Relaxed structures from a DFT study of these cases:
- the sublimation Al2(C2H6NO)2(Et)4(s) → Al2(C2H6NO)2(Et)4(g) (C2H6NO has SMILES NCC[O-]); molecular crystal, 2 formula units per primitive cell
- the sublimation 1/2 Al2(C2H6NO)2(Et)4(s) → AlC6H16NO(g) (C2H6NO has SMILES NCC[O-]); molecular crystal, 2 formula units per primitive cell
- gaseous Al2(C2H6NO)2(Et)4 in the saturated vapor over solid Al2(C2H6NO)2(Et)4 (C2H6NO has SMILES NCC[O-]); molecular crystal, 2 formula units per primitive cell
- gaseous AlC6H16NO in the saturated vapor over solid Al2(C2H6NO)2(Et)4 (C2H6NO has SMILES NCC[O-]); molecular crystal, 2 formula units per primitive cell
- gaseous Al2(C2H6NO)2(Et)4 (C2H6NO has SMILES NCC[O-]); 2 formula units per primitive cell
- gaseous AlC6H16NO, the monomer of Al2(C2H6NO)2(Et)4 (C2H6NO has SMILES NCC[O-]); 2 formula units per primitive cell

They can include metastable forms, forms that only their symmetry keeps from distorting, and reference structures, such as a clean host or a free molecule. Many lattices were held, and may come from another functional.

The crystal (AlC6H16NO), relaxed in rev-vdW-DF2 with the lattice free:
{"group": "P2_1/c", "cell": {"a": 6.469, "b": 9.836, "c": 14.089, "beta": 112.69}, "sites": [["Al", "4e", 0.0592, 0.0915, 0.5937], ["C", "4e", 0.0381, 0.0082, 0.7197], ["C", "4e", 0.0648, 0.1088, 0.8073], ["C", "4e", 0.2862, 0.7101, 0.5232], ["C", "4e", 0.3238, 0.1404, 0.1219], ["C", "4e", 0.3311, 0.2046, 0.6115], ["C", "4e", 0.3422, 0.6559, 0.0823], ["H", "4e", 0.083, 0.6756, 0.7112], ["H", "4e", 0.0891, 0.0602, 0.8819], ["H", "4e", 0.0935, 0.6618, 0.37], ["H", "4e", 0.1198, 0.0503, 0.3003], ["H", "4e", 0.1696, 0.6515, 0.5472], ["H", "4e", 0.1736, 0.5687, 0.2467], ["H", "4e", 0.1886, 0.0956, 0.0546], ["H", "4e", 0.2099, 0.1771, 0.8225], ["H", "4e", 0.2843, 0.7209, 0.8849], ["H", "4e", 0.2912, 0.1101, 0.1904], ["H", "4e", 0.368, 0.1791, 0.5429], ["H", "4e", 0.3854, 0.6738, 0.1651], ["H", "4e", 0.4379, 0.6482, 0.5381], ["H", "4e", 0.4721, 0.1611, 0.6784], ["H", "4e", 0.4798, 0.0875, 0.1282], ["H", "4e", 0.4887, 0.6066, 0.0739], ["N", "4e", 0.1684, 0.7454, 0.4132], ["O", "4e", 0.1513, 0.5709, 0.041]]}

A free molecule (2 Al, 12 C, 32 H, 2 N and 2 O atoms), relaxed in rev-vdW-DF2:
50
pbc="F F F"
H -3.792 -2.026 2.891
H -3.579 -0.265 2.87
H -2.41 -1.29 3.711
H -1.593 3.525 3.335
H -0.274 2.405 3.668
H -1.962 1.856 3.795
H 3.792 2.026 -2.891
H 3.579 0.265 -2.87
H 2.41 1.29 -3.711
H 1.593 -3.525 -3.335
H 0.274 -2.405 -3.668
H 1.962 -1.856 -3.795
H 2.898 -0.406 1.196
H 1.923 -1.843 1.621
H -2.898 0.406 -1.196
H -1.923 1.843 -1.621
H 1.771 0.958 2.889
H 2.262 -0.558 3.708
H -1.771 -0.958 -2.889
H -2.262 0.558 -3.708
H -2.895 -1.306 0.645
H -1.706 -2.299 1.457
H -0.524 2.68 1.17
H -2.223 2.266 1.267
H 2.895 1.306 -0.645
H 1.706 2.299 -1.457
H 0.524 -2.68 -1.17
H 2.223 -2.266 -1.267
H -0.019 -1.332 3.412
H -0.178 0.225 3.945
H 0.019 1.332 -3.412
H 0.178 -0.225 -3.945
O 0.888 -0.311 0.68
O -0.888 0.311 -0.68
C -3.037 -1.224 2.802
C -1.271 2.477 3.196
C 3.037 1.224 -2.802
C 1.271 -2.477 -3.196
C 1.907 -0.735 1.558
C -1.907 0.735 -1.558
C 1.609 -0.131 2.927
C -1.609 0.131 -2.927
C -2.203 -1.308 1.511
C -1.237 2.037 1.724
C 2.203 1.308 -1.511
C 1.237 -2.037 -1.724
N 0.169 -0.352 3.175
N -0.169 0.352 -3.175
Al -0.84 0.132 1.254
Al 0.84 -0.132 -1.254

A free molecule (2 Al, 12 C, 32 H, 2 N and 2 O atoms), relaxed in rev-vdW-DF2:
50
pbc="F F F"
H 2.592 -0.471 2.977
H 3.559 1.005 2.823
H 3.053 0.122 1.369
H -3.178 -2.141 2.224
H -2.251 -1.89 0.73
H -3.241 -0.584 1.382
H -3.559 -1.005 -2.823
H -3.053 -0.122 -1.369
H -2.592 0.471 -2.977
H 2.251 1.89 -0.73
H 3.241 0.584 -1.382
H 3.178 2.141 -2.224
H -1.749 2.246 -1.438
H -0.397 2.967 -0.517
H 1.749 -2.246 1.438
H 0.397 -2.967 0.517
H -3.029 1.842 0.609
H -2.506 3.554 0.656
H 3.029 -1.842 -0.609
H 2.506 -3.554 -0.656
H 1.618 2.191 1.732
H 1.138 1.586 3.311
H -0.75 -1.767 2.802
H -1.705 -0.436 3.418
H -1.618 -2.191 -1.732
H -1.138 -1.586 -3.311
H 0.75 1.767 -2.802
H 1.705 0.436 -3.418
H -0.793 2.912 2.202
H -2.065 1.987 2.701
H 0.793 -2.912 -2.202
H 2.065 -1.987 -2.701
O -0.667 0.923 -0.255
O 0.667 -0.923 0.255
C 2.722 0.443 2.371
C -2.564 -1.407 1.672
C -2.722 -0.443 -2.371
C 2.564 1.407 -1.672
C -1.208 2.21 -0.478
C 1.208 -2.21 0.478
C -2.155 2.507 0.68
C 2.155 -2.507 -0.68
C 1.417 1.251 2.29
C -1.352 -0.895 2.473
C -1.417 -1.251 -2.29
C 1.352 0.895 -2.473
N -1.428 2.159 1.921
N 1.428 -2.159 -1.921
Al -0.167 0.354 1.461
Al 0.167 -0.354 -1.461

A free molecule (1 Al, 6 C, 16 H, 1 N and 1 O atoms), relaxed in rev-vdW-DF2:
25
pbc="F F F"
H 1.574 1.206 3.589
H 0.389 2.023 2.553
H 1.897 1.412 1.862
H -2.714 2.023 -1.854
H -2.322 0.296 -1.982
H -1.045 1.516 -2.131
H -0.063 -3.151 -1.649
H 1.072 -2.853 -0.305
H 0.245 -0.882 -2.517
H 1.888 -1.554 -2.252
H -0.353 -0.361 3.066
H 1.133 -0.989 2.387
H -2.688 0.99 0.451
H -1.389 2.158 0.32
H 2.045 -0.259 -0.271
H 1.286 0.778 -1.299
O -0.754 -1.844 -0.192
C 1.099 1.181 2.592
C -1.968 1.258 -1.578
C 0.3 -2.372 -0.951
C 0.953 -1.243 -1.757
C 0.405 -0.16 2.286
C -1.723 1.174 -0.061
N 1.18 -0.11 -0.802
Al -0.447 -0.236 0.496

A free molecule (1 Al, 6 C, 16 H, 1 N and 1 O atoms), relaxed in rev-vdW-DF2:
25
pbc="F F F"
H 2.778 2.924 0.769
H 2.295 1.378 1.469
H 1.104 2.68 1.309
H -1.828 -2.174 -2.968
H -2.412 -1.403 -1.479
H -1.023 -2.504 -1.43
H -2.265 0.2 2.252
H -0.621 0.849 2.495
H -1.405 -1.793 1.129
H -0.446 -1.612 2.636
H 2.421 1.196 -1.081
H 1.302 2.533 -1.238
H -1.056 0.229 -2.903
H 0.334 -0.832 -2.809
H 1.332 -0.722 1.334
H 0.78 -1.953 0.388
O -1.315 0.858 0.527
C 1.953 2.192 0.802
C -1.502 -1.703 -2.024
C -1.259 0.262 1.794
C -0.685 -1.154 1.662
C 1.549 1.67 -0.59
C -0.559 -0.506 -2.241
N 0.526 -1.045 0.786
Al 0.001 0.43 -0.588
